Relaxed structures from a DFT study of CHCH(C)O adsorbed on Ir(211)

They can include metastable forms and reference structures, such as a clean host or a free molecule. Learned potentials proposed many of the starting structures, and made any amorphous part.

A slab (C3H2Ir72O), relaxed in rev-vdW-DF2 with the first 36 atoms held:
78
Lattice="10.5678 0 0 -2.1136 10.3543 0 0 0 25" pbc="T T F"
Ir 9.511 0.863 6
Ir 7.397 2.589 6
Ir 5.284 4.314 6
Ir 3.17 6.04 6
Ir 1.057 7.766 6
Ir -1.057 9.492 6
Ir 3.523 0 6.788
Ir 1.409 1.726 6.788
Ir -0.705 3.451 6.788
Ir 7.75 5.177 6.788
Ir 5.636 6.903 6.788
Ir 3.523 8.629 6.788
Ir 5.988 0.863 7.575
Ir 3.875 2.589 7.575
Ir 1.761 4.314 7.575
Ir -0.352 6.04 7.575
Ir 8.102 7.766 7.575
Ir 5.988 9.492 7.575
Ir 0 0 8.363
Ir 8.454 1.726 8.363
Ir 6.341 3.451 8.363
Ir 4.227 5.177 8.363
Ir 2.114 6.903 8.363
Ir 0 8.629 8.363
Ir 2.466 0.863 9.151
Ir 0.352 2.589 9.151
Ir 8.806 4.314 9.151
Ir 6.693 6.04 9.151
Ir 4.579 7.766 9.151
Ir 2.466 9.492 9.151
Ir 7.045 0 9.938
Ir 4.932 1.726 9.938
Ir 2.818 3.451 9.938
Ir 0.705 5.177 9.938
Ir -1.409 6.903 9.938
Ir 7.045 8.629 9.938
Ir 9.486 0.845 10.713
Ir 7.387 2.58 10.712
Ir 5.275 4.312 10.708
Ir 3.161 6.02 10.711
Ir 1.067 7.741 10.694
Ir -1.078 9.476 10.708
Ir 1.376 1.674 11.479
Ir 9.843 3.428 11.456
Ir 7.73 5.156 11.454
Ir 5.611 6.882 11.472
Ir 3.498 8.618 11.489
Ir 1.398 10.334 11.453
Ir 3.907 2.601 12.238
Ir 1.77 4.316 12.248
Ir 8.098 7.757 12.247
Ir 5.983 0.873 12.251
Ir -0.358 6.054 12.269
Ir 5.997 9.497 12.271
Ir -0.032 8.588 13.039
Ir 8.45 1.726 13.142
Ir 6.345 3.452 13.149
Ir 4.238 5.186 13.145
Ir 2.122 6.869 13.107
Ir 0.003 0.04 13.299
Ir 2.458 0.941 13.844
Ir 0.328 2.616 13.786
Ir 8.79 4.305 13.784
Ir 6.693 6.048 13.796
Ir 4.542 7.761 13.802
Ir 2.393 9.45 13.964
Ir 4.923 1.708 14.514
Ir 2.776 3.418 14.499
Ir 0.675 5.094 14.497
Ir 9.125 6.808 14.543
Ir 7.02 8.591 14.525
Ir 4.836 10.282 14.498
C 0.431 9.522 14.757
C 8.558 9.796 15.299
C -0.64 9.209 15.828
H 10.283 0.204 15.994
O -0.738 7.818 16.059
H -0.384 9.684 16.796

A slab (C3H2Ir72O), relaxed in rev-vdW-DF2 with the first 36 atoms held:
78
Lattice="10.5678 0 0 -2.1136 10.3543 0 0 0 25" pbc="T T F"
Ir 9.511 0.863 6
Ir 7.397 2.589 6
Ir 5.284 4.314 6
Ir 3.17 6.04 6
Ir 1.057 7.766 6
Ir -1.057 9.492 6
Ir 3.523 0 6.788
Ir 1.409 1.726 6.788
Ir -0.705 3.451 6.788
Ir 7.75 5.177 6.788
Ir 5.636 6.903 6.788
Ir 3.523 8.629 6.788
Ir 5.988 0.863 7.575
Ir 3.875 2.589 7.575
Ir 1.761 4.314 7.575
Ir -0.352 6.04 7.575
Ir 8.102 7.766 7.575
Ir 5.988 9.492 7.575
Ir 0 0 8.363
Ir 8.454 1.726 8.363
Ir 6.341 3.451 8.363
Ir 4.227 5.177 8.363
Ir 2.114 6.903 8.363
Ir 0 8.629 8.363
Ir 2.466 0.863 9.151
Ir 0.352 2.589 9.151
Ir 8.806 4.314 9.151
Ir 6.693 6.04 9.151
Ir 4.579 7.766 9.151
Ir 2.466 9.492 9.151
Ir 7.045 0 9.938
Ir 4.932 1.726 9.938
Ir 2.818 3.451 9.938
Ir 0.705 5.177 9.938
Ir -1.409 6.903 9.938
Ir 7.045 8.629 9.938
Ir 9.498 0.841 10.712
Ir 7.393 2.561 10.697
Ir 5.271 4.29 10.718
Ir 3.158 6.023 10.717
Ir 1.041 7.755 10.711
Ir -1.057 9.495 10.695
Ir 1.386 1.705 11.466
Ir 9.846 3.431 11.45
Ir 7.721 5.155 11.455
Ir 5.609 6.855 11.489
Ir 3.502 8.608 11.455
Ir 1.391 10.337 11.453
Ir -0.356 6.054 12.245
Ir 8.124 7.796 12.231
Ir 5.969 0.9 12.286
Ir 3.861 2.582 12.252
Ir 1.773 4.334 12.254
Ir 5.989 9.491 12.251
Ir 10.566 0.002 13.131
Ir 8.434 1.732 13.119
Ir 2.114 6.909 13.133
Ir -0.005 8.622 13.132
Ir 6.346 3.421 13.175
Ir 4.2 5.211 13.429
Ir 2.458 0.82 13.791
Ir 0.288 2.564 13.779
Ir 8.835 4.288 13.78
Ir 4.539 7.817 13.795
Ir 2.451 9.487 13.786
Ir 6.739 6.082 13.888
Ir 2.645 3.33 14.497
Ir 0.615 5.115 14.49
Ir 9.131 6.845 14.494
Ir 6.987 8.586 14.497
Ir 4.901 10.285 14.498
Ir 4.862 1.635 14.576
C 5.805 4.582 14.698
C 3.778 4.634 15.504
C 5.151 4.119 15.974
H 3.354 5.465 16.082
O 5.256 2.729 16.163
H 5.527 4.624 16.882

A slab (C3H2Ir72O), relaxed in rev-vdW-DF2 with the first 36 atoms held:
78
Lattice="10.5678 0 0 -2.1136 10.3543 0 0 0 25" pbc="T T F"
Ir 9.511 0.863 6
Ir 7.397 2.589 6
Ir 5.284 4.314 6
Ir 3.17 6.04 6
Ir 1.057 7.766 6
Ir -1.057 9.492 6
Ir 3.523 0 6.788
Ir 1.409 1.726 6.788
Ir -0.705 3.451 6.788
Ir 7.75 5.177 6.788
Ir 5.636 6.903 6.788
Ir 3.523 8.629 6.788
Ir 5.988 0.863 7.575
Ir 3.875 2.589 7.575
Ir 1.761 4.314 7.575
Ir -0.352 6.04 7.575
Ir 8.102 7.766 7.575
Ir 5.988 9.492 7.575
Ir 0 0 8.363
Ir 8.454 1.726 8.363
Ir 6.341 3.451 8.363
Ir 4.227 5.177 8.363
Ir 2.114 6.903 8.363
Ir 0 8.629 8.363
Ir 2.466 0.863 9.151
Ir 0.352 2.589 9.151
Ir 8.806 4.314 9.151
Ir 6.693 6.04 9.151
Ir 4.579 7.766 9.151
Ir 2.466 9.492 9.151
Ir 7.045 0 9.938
Ir 4.932 1.726 9.938
Ir 2.818 3.451 9.938
Ir 0.705 5.177 9.938
Ir -1.409 6.903 9.938
Ir 7.045 8.629 9.938
Ir 9.492 0.855 10.701
Ir 7.395 2.589 10.696
Ir 5.271 4.293 10.713
Ir 3.165 6.017 10.699
Ir 1.047 7.745 10.722
Ir -1.078 9.473 10.707
Ir 1.389 1.702 11.448
Ir 9.843 3.442 11.46
Ir 7.732 5.156 11.468
Ir 5.62 6.882 11.45
Ir 3.497 8.61 11.461
Ir 1.383 10.308 11.485
Ir 6 0.888 12.241
Ir 5.989 9.508 12.248
Ir 3.888 2.593 12.25
Ir 1.749 4.352 12.264
Ir -0.37 6.031 12.258
Ir 8.124 7.767 12.278
Ir 10.556 0.022 13.098
Ir 8.447 1.714 13.131
Ir 6.341 3.457 13.145
Ir 4.225 5.19 13.12
Ir 2.132 6.862 13.218
Ir -0.043 8.688 13.326
Ir 2.441 0.929 13.784
Ir 0.325 2.579 13.767
Ir 8.777 4.256 13.787
Ir 6.664 6.017 13.78
Ir 4.61 7.74 13.777
Ir 2.495 9.515 13.907
Ir 4.867 1.684 14.5
Ir 2.76 3.392 14.491
Ir 6.944 8.57 14.496
Ir 4.903 10.283 14.497
Ir 0.739 5.019 14.571
Ir 8.992 6.872 14.592
C 1.464 8.029 14.684
C -0.607 8.5 15.358
C 0.61 7.765 15.895
H -1.04 9.357 15.883
O 0.106 6.387 15.954
H 1.053 8.023 16.87

A slab (C3H2Ir72O), relaxed in rev-vdW-DF2 with the first 36 atoms held:
78
Lattice="10.5678 0 0 -2.1136 10.3543 0 0 0 25" pbc="T T F"
Ir 9.511 0.863 6
Ir 7.397 2.589 6
Ir 5.284 4.314 6
Ir 3.17 6.04 6
Ir 1.057 7.766 6
Ir -1.057 9.492 6
Ir 3.523 0 6.788
Ir 1.409 1.726 6.788
Ir -0.705 3.451 6.788
Ir 7.75 5.177 6.788
Ir 5.636 6.903 6.788
Ir 3.523 8.629 6.788
Ir 5.988 0.863 7.575
Ir 3.875 2.589 7.575
Ir 1.761 4.314 7.575
Ir -0.352 6.04 7.575
Ir 8.102 7.766 7.575
Ir 5.988 9.492 7.575
Ir 0 0 8.363
Ir 8.454 1.726 8.363
Ir 6.341 3.451 8.363
Ir 4.227 5.177 8.363
Ir 2.114 6.903 8.363
Ir 0 8.629 8.363
Ir 2.466 0.863 9.151
Ir 0.352 2.589 9.151
Ir 8.806 4.314 9.151
Ir 6.693 6.04 9.151
Ir 4.579 7.766 9.151
Ir 2.466 9.492 9.151
Ir 7.045 0 9.938
Ir 4.932 1.726 9.938
Ir 2.818 3.451 9.938
Ir 0.705 5.177 9.938
Ir -1.409 6.903 9.938
Ir 7.045 8.629 9.938
Ir 9.503 0.844 10.708
Ir 7.39 2.567 10.702
Ir 5.271 4.29 10.722
Ir 3.156 6.029 10.703
Ir 1.036 7.754 10.705
Ir -1.067 9.476 10.711
Ir 1.39 1.698 11.466
Ir 9.848 3.429 11.453
Ir 7.701 5.143 11.505
Ir 5.61 6.852 11.498
Ir 3.505 8.608 11.45
Ir 1.385 10.333 11.466
Ir 5.989 0.861 12.243
Ir 3.865 2.586 12.241
Ir 1.768 4.328 12.243
Ir -0.354 6.05 12.247
Ir 6 9.5 12.249
Ir 8.094 7.76 12.263
Ir 0.001 0.008 13.124
Ir 8.464 1.73 13.114
Ir 2.11 6.901 13.102
Ir 0 8.632 13.129
Ir 4.21 5.229 13.235
Ir 6.386 3.476 13.259
Ir 2.461 0.845 13.803
Ir 0.346 2.575 13.792
Ir 8.861 4.304 13.79
Ir 4.558 7.815 13.785
Ir 2.442 9.442 13.775
Ir 6.701 6.068 13.871
Ir 4.9 1.643 14.534
Ir 2.754 3.411 14.5
Ir 0.652 5.122 14.494
Ir 9.156 6.861 14.505
Ir 6.997 8.623 14.505
Ir 4.881 10.295 14.494
C 5.681 3.307 15.051
C 3.986 4.882 15.282
O 6.268 5.54 15.784
C 5.351 4.489 15.903
H 3.505 5.681 15.868
H 5.242 4.238 16.976
